Relaxed structures: Ge/Si0.46875Ge0.53125 on Si0.25Ge0.75(001)

Each layer is strained to the substrate's lattice, and an alloy is one quasirandom cell.

A superlattice of the two layers (Ge76Si20), relaxed in r2SCAN:
96
Lattice="7.9139 0 0 0 7.9139 0 0 0 33.5724" pbc="T T T"
Ge 0.002 0.004 0.74
Ge 3.956 0.002 0.701
Ge 3.968 3.954 0.701
Ge 7.904 3.951 0.74
Ge 1.988 0.005 2.146
Ge 5.927 -0.001 2.146
Ge 1.988 3.951 2.137
Ge 5.927 3.957 2.155
Ge 1.983 1.98 3.567
Ge 5.931 1.976 3.569
Ge 1.983 5.933 3.559
Ge 5.932 5.937 3.568
Ge 0 1.978 4.984
Ge 3.957 1.978 4.991
Ge 0.002 5.935 4.982
Ge 3.955 5.935 4.989
Ge 0.001 -0.001 6.406
Ge 3.956 -0.001 6.41
Ge 0.001 3.957 6.406
Ge 3.957 3.957 6.41
Ge 1.978 0 7.83
Ge 5.936 -0.001 7.828
Ge 1.978 3.957 7.829
Ge 5.936 3.957 7.828
Ge 1.978 1.978 9.25
Ge 5.935 1.979 9.25
Ge 1.978 5.936 9.25
Ge 5.935 5.935 9.25
Ge 0.001 1.979 10.671
Ge 3.956 1.979 10.672
Ge 0 5.936 10.67
Ge 3.957 5.936 10.672
Ge 3.958 0 12.093
Ge 7.913 0 12.091
Ge 0.002 3.958 12.091
Ge 3.955 3.958 12.093
Ge 5.937 0 13.516
Ge 1.976 3.959 13.519
Ge 5.937 3.958 13.507
Ge 1.976 7.912 13.51
Ge 1.974 1.973 14.931
Ge 5.94 1.985 14.929
Ge 1.973 5.942 14.941
Ge 5.94 5.93 14.931
Ge 3.957 1.979 16.343
Ge -0.001 1.979 16.36
Ge 3.963 5.936 16.351
Ge 7.908 5.936 16.368
Ge 3.987 0.004 17.771
Ge 7.883 0.005 17.792
Ge 0.02 3.954 17.792
Ge 3.935 3.955 17.771
Si 5.927 0.024 19.182
Ge 5.926 3.933 19.191
Si 1.985 3.958 19.16
Ge 1.986 7.912 19.167
Si 5.908 1.948 20.547
Ge 2.005 2.01 20.546
Ge 2.006 5.903 20.558
Ge 5.908 5.968 20.559
Si 3.982 1.978 21.913
Ge 7.887 1.977 21.922
Ge 0 5.935 21.963
Si 3.958 5.935 21.951
Si 3.932 0.012 23.246
Si 3.991 3.944 23.246
Si 0.025 0.013 23.304
Si 7.882 3.943 23.304
Si 1.995 0.032 24.612
Ge 5.92 0.027 24.618
Ge 1.995 3.926 24.612
Si 5.92 3.929 24.618
Si 2.009 1.95 25.985
Si 5.906 2.007 25.986
Ge 5.904 5.904 25.988
Ge 2.009 5.967 25.988
Ge 0 1.979 27.325
Si 3.957 1.979 27.323
Si 3.961 5.936 27.374
Ge 7.909 5.936 27.381
Ge 3.994 0.014 28.714
Ge 3.928 3.945 28.714
Ge 7.878 0.016 28.778
Ge 0.028 3.942 28.778
Ge 1.998 0.006 30.125
Si 1.998 3.949 30.133
Ge 5.915 3.925 30.146
Si 5.915 0.033 30.155
Ge 2.016 2.003 31.523
Si 5.898 1.955 31.523
Ge 2.016 5.909 31.512
Ge 5.898 5.961 31.512
Si 3.983 1.977 32.899
Ge 7.887 1.977 32.881
Ge -0.001 5.935 32.899
Si 3.958 5.935 32.914
